Relaxed structures from a DFT study of CC(O)CHCO adsorbed on Rh(211)

They can include metastable forms and reference structures, such as a clean host or a free molecule. Learned potentials proposed many of the starting structures, and made any amorphous part.

A slab (C4HO2Rh72), relaxed in rev-vdW-DF2 with the first 36 atoms held:
79
Lattice="10.4379 0 0 -2.0876 10.227 0 0 0 25" pbc="T T F"
Rh 9.394 0.852 6
Rh 7.307 2.557 6
Rh 5.219 4.261 6
Rh 3.131 5.966 6
Rh 1.044 7.67 6
Rh -1.044 9.375 6
Rh 3.479 0 6.778
Rh 1.392 1.704 6.778
Rh -0.696 3.409 6.778
Rh 7.654 5.114 6.778
Rh 5.567 6.818 6.778
Rh 3.479 8.523 6.778
Rh 5.915 0.852 7.556
Rh 3.827 2.557 7.556
Rh 1.74 4.261 7.556
Rh -0.348 5.966 7.556
Rh 8.002 7.67 7.556
Rh 5.915 9.375 7.556
Rh 0 0 8.334
Rh 8.35 1.704 8.334
Rh 6.263 3.409 8.334
Rh 4.175 5.114 8.334
Rh 2.088 6.818 8.334
Rh 0 8.523 8.334
Rh 2.436 0.852 9.112
Rh 0.348 2.557 9.112
Rh 8.698 4.261 9.112
Rh 6.611 5.966 9.112
Rh 4.523 7.67 9.112
Rh 2.436 9.375 9.112
Rh 6.959 0 9.89
Rh 4.871 1.704 9.89
Rh 2.783 3.409 9.89
Rh 0.696 5.114 9.89
Rh -1.392 6.818 9.89
Rh 6.959 8.523 9.89
Rh 9.386 0.838 10.646
Rh 7.303 2.543 10.643
Rh 5.21 4.248 10.641
Rh 1.033 7.657 10.648
Rh 3.113 5.95 10.651
Rh -1.055 9.359 10.654
Rh 1.373 1.685 11.395
Rh 9.722 3.383 11.423
Rh 7.643 5.081 11.423
Rh 5.546 6.794 11.398
Rh 3.457 8.496 11.403
Rh 1.37 10.201 11.405
Rh 5.904 0.835 12.14
Rh 3.822 2.56 12.171
Rh 1.759 4.249 12.216
Rh -0.353 5.95 12.185
Rh 7.999 7.672 12.178
Rh 5.907 9.381 12.181
Rh 10.419 0.006 13.028
Rh 6.275 3.41 13.046
Rh 4.182 5.098 13.012
Rh 2.09 6.818 13.028
Rh 0.002 8.526 13.037
Rh 8.349 1.727 13.081
Rh 2.398 0.818 13.686
Rh 0.379 2.546 13.705
Rh 6.596 5.999 13.7
Rh 4.508 7.653 13.693
Rh 2.424 9.347 13.701
Rh 8.744 4.286 13.786
Rh 6.927 0.004 14.443
Rh 0.699 5.12 14.423
Rh 9.026 6.826 14.417
Rh 6.905 8.498 14.416
Rh 4.836 1.69 14.467
Rh 2.753 3.355 14.49
C 6.913 2.088 14.572
C 7.179 3.021 15.703
O 8.302 3.656 15.755
C 4.843 2.912 16.053
O 3.709 3.394 16.361
C 6.095 3.292 16.564
H 6.185 3.99 17.399

A slab (C4HO2Rh72), relaxed in rev-vdW-DF2 with the first 36 atoms held:
79
Lattice="10.4379 0 0 -2.0876 10.227 0 0 0 25" pbc="T T F"
Rh 9.394 0.852 6
Rh 7.307 2.557 6
Rh 5.219 4.261 6
Rh 3.131 5.966 6
Rh 1.044 7.67 6
Rh -1.044 9.375 6
Rh 3.479 0 6.778
Rh 1.392 1.704 6.778
Rh -0.696 3.409 6.778
Rh 7.654 5.114 6.778
Rh 5.567 6.818 6.778
Rh 3.479 8.523 6.778
Rh 5.915 0.852 7.556
Rh 3.827 2.557 7.556
Rh 1.74 4.261 7.556
Rh -0.348 5.966 7.556
Rh 8.002 7.67 7.556
Rh 5.915 9.375 7.556
Rh 0 0 8.334
Rh 8.35 1.704 8.334
Rh 6.263 3.409 8.334
Rh 4.175 5.114 8.334
Rh 2.088 6.818 8.334
Rh 0 8.523 8.334
Rh 2.436 0.852 9.112
Rh 0.348 2.557 9.112
Rh 8.698 4.261 9.112
Rh 6.611 5.966 9.112
Rh 4.523 7.67 9.112
Rh 2.436 9.375 9.112
Rh 6.959 0 9.89
Rh 4.871 1.704 9.89
Rh 2.783 3.409 9.89
Rh 0.696 5.114 9.89
Rh -1.392 6.818 9.89
Rh 6.959 8.523 9.89
Rh 9.374 0.844 10.639
Rh 5.218 4.26 10.643
Rh 3.123 5.95 10.648
Rh 1.044 7.649 10.638
Rh -1.052 9.368 10.646
Rh 7.293 2.542 10.659
Rh 1.38 1.68 11.413
Rh 9.725 3.387 11.395
Rh 7.636 5.09 11.395
Rh 5.55 6.798 11.393
Rh 3.463 8.508 11.395
Rh 1.372 10.211 11.407
Rh 5.906 0.868 12.204
Rh 3.829 2.562 12.181
Rh 1.744 4.261 12.177
Rh -0.369 5.988 12.194
Rh 7.986 7.651 12.179
Rh 5.936 9.367 12.202
Rh 8.353 1.712 13.028
Rh 6.253 3.398 13.042
Rh 4.181 5.112 13.029
Rh 2.093 6.826 13.025
Rh 10.395 0.024 13.079
Rh 0.011 8.483 13.065
Rh 0.322 2.603 13.705
Rh 8.682 4.255 13.693
Rh 6.581 5.921 13.694
Rh 4.53 7.65 13.692
Rh 2.497 9.347 13.694
Rh 2.481 0.86 13.919
Rh 2.729 3.445 14.412
Rh 0.659 5.089 14.411
C -0.852 9.648 14.407
Rh 4.87 10.175 14.423
Rh 4.864 1.678 14.492
Rh 8.991 6.719 14.486
Rh 6.889 8.45 14.482
C -0.977 9.228 15.792
C 2.858 0.543 15.9
O 8.588 8.273 16.045
O 3.899 1.122 16.326
C -0.075 9.881 16.628
H 0.061 9.68 17.691

A slab (C4HO2Rh72), relaxed in rev-vdW-DF2 with the first 36 atoms held:
79
Lattice="10.4379 0 0 -2.0876 10.227 0 0 0 25" pbc="T T F"
Rh 9.394 0.852 6
Rh 7.307 2.557 6
Rh 5.219 4.261 6
Rh 3.131 5.966 6
Rh 1.044 7.67 6
Rh -1.044 9.375 6
Rh 3.479 0 6.778
Rh 1.392 1.704 6.778
Rh -0.696 3.409 6.778
Rh 7.654 5.114 6.778
Rh 5.567 6.818 6.778
Rh 3.479 8.523 6.778
Rh 5.915 0.852 7.556
Rh 3.827 2.557 7.556
Rh 1.74 4.261 7.556
Rh -0.348 5.966 7.556
Rh 8.002 7.67 7.556
Rh 5.915 9.375 7.556
Rh 0 0 8.334
Rh 8.35 1.704 8.334
Rh 6.263 3.409 8.334
Rh 4.175 5.114 8.334
Rh 2.088 6.818 8.334
Rh 0 8.523 8.334
Rh 2.436 0.852 9.112
Rh 0.348 2.557 9.112
Rh 8.698 4.261 9.112
Rh 6.611 5.966 9.112
Rh 4.523 7.67 9.112
Rh 2.436 9.375 9.112
Rh 6.959 0 9.89
Rh 4.871 1.704 9.89
Rh 2.783 3.409 9.89
Rh 0.696 5.114 9.89
Rh -1.392 6.818 9.89
Rh 6.959 8.523 9.89
Rh 9.374 0.846 10.639
Rh 7.298 2.556 10.641
Rh 5.212 4.261 10.646
Rh 3.133 5.958 10.643
Rh 1.044 7.654 10.639
Rh -1.058 9.37 10.632
Rh 1.386 1.675 11.404
Rh 9.73 3.377 11.412
Rh 7.637 5.094 11.393
Rh 5.549 6.801 11.413
Rh 3.455 8.505 11.432
Rh 1.384 10.212 11.397
Rh 5.903 0.849 12.181
Rh 3.818 2.535 12.179
Rh 1.726 4.239 12.181
Rh -0.348 5.956 12.177
Rh 8.004 7.663 12.186
Rh 5.923 9.367 12.199
Rh 10.39 0.042 13.008
Rh 8.306 1.715 13.011
Rh 6.243 3.412 13.035
Rh 4.177 5.11 13.036
Rh 2.111 6.779 13.002
Rh -0.017 8.476 12.953
Rh 0.314 2.609 13.746
Rh 8.657 4.255 13.685
Rh 6.613 5.971 13.71
Rh 4.526 7.664 13.721
Rh 2.363 0.84 13.897
Rh 2.43 9.326 13.853
Rh 4.867 1.706 14.429
Rh 2.779 3.396 14.42
Rh 0.7 5.098 14.418
Rh 4.838 10.188 14.427
Rh 9.016 6.702 14.485
Rh 7.059 8.543 14.499
C 0.628 9.265 14.68
C 0.528 0.461 15.014
O 0.042 1.532 15.524
C -0.412 8.593 15.491
C -1.668 9.375 15.666
O -0.259 7.44 16.064
H 8.341 9.35 16.68

A slab (C4HO2Rh72), relaxed in rev-vdW-DF2 with the first 36 atoms held:
79
Lattice="10.4379 0 0 -2.0876 10.227 0 0 0 25" pbc="T T F"
Rh 9.394 0.852 6
Rh 7.307 2.557 6
Rh 5.219 4.261 6
Rh 3.131 5.966 6
Rh 1.044 7.67 6
Rh -1.044 9.375 6
Rh 3.479 0 6.778
Rh 1.392 1.704 6.778
Rh -0.696 3.409 6.778
Rh 7.654 5.114 6.778
Rh 5.567 6.818 6.778
Rh 3.479 8.523 6.778
Rh 5.915 0.852 7.556
Rh 3.827 2.557 7.556
Rh 1.74 4.261 7.556
Rh -0.348 5.966 7.556
Rh 8.002 7.67 7.556
Rh 5.915 9.375 7.556
Rh 0 0 8.334
Rh 8.35 1.704 8.334
Rh 6.263 3.409 8.334
Rh 4.175 5.114 8.334
Rh 2.088 6.818 8.334
Rh 0 8.523 8.334
Rh 2.436 0.852 9.112
Rh 0.348 2.557 9.112
Rh 8.698 4.261 9.112
Rh 6.611 5.966 9.112
Rh 4.523 7.67 9.112
Rh 2.436 9.375 9.112
Rh 6.959 0 9.89
Rh 4.871 1.704 9.89
Rh 2.783 3.409 9.89
Rh 0.696 5.114 9.89
Rh -1.392 6.818 9.89
Rh 6.959 8.523 9.89
Rh 9.394 0.851 10.643
Rh 7.299 2.541 10.648
Rh 5.219 4.24 10.638
Rh 3.124 5.959 10.646
Rh 1.024 7.662 10.639
Rh -1.057 9.36 10.659
Rh 1.374 1.681 11.395
Rh 9.725 3.388 11.393
Rh 7.639 5.099 11.395
Rh 5.548 6.802 11.408
Rh 3.468 8.498 11.413
Rh 1.375 10.205 11.395
Rh 5.92 0.852 12.177
Rh 3.807 2.579 12.194
Rh 1.724 4.242 12.18
Rh -0.326 5.958 12.202
Rh 7.994 7.687 12.204
Rh 5.918 9.38 12.18
Rh 8.357 1.704 13.029
Rh 6.269 3.417 13.025
Rh 0.004 8.53 13.028
Rh 8.342 10.217 13.042
Rh 4.187 5.074 13.067
Rh 2.046 6.841 13.079
Rh 2.421 0.846 13.693
Rh 0.319 2.513 13.694
Rh 8.706 4.242 13.692
Rh 6.674 5.938 13.694
Rh 2.411 9.421 13.706
Rh 4.569 7.678 13.918
Rh 6.905 0.036 14.411
Rh 4.835 1.68 14.411
C 3.325 6.24 14.409
Rh 9.046 6.766 14.423
Rh 2.73 3.31 14.486
Rh 0.627 5.041 14.482
Rh 6.953 8.496 14.492
C 3.199 5.823 15.796
C 4.942 7.37 15.9
O 2.332 4.864 16.049
O 5.984 7.949 16.326
C 4.097 6.482 16.631
H 4.237 6.286 17.695
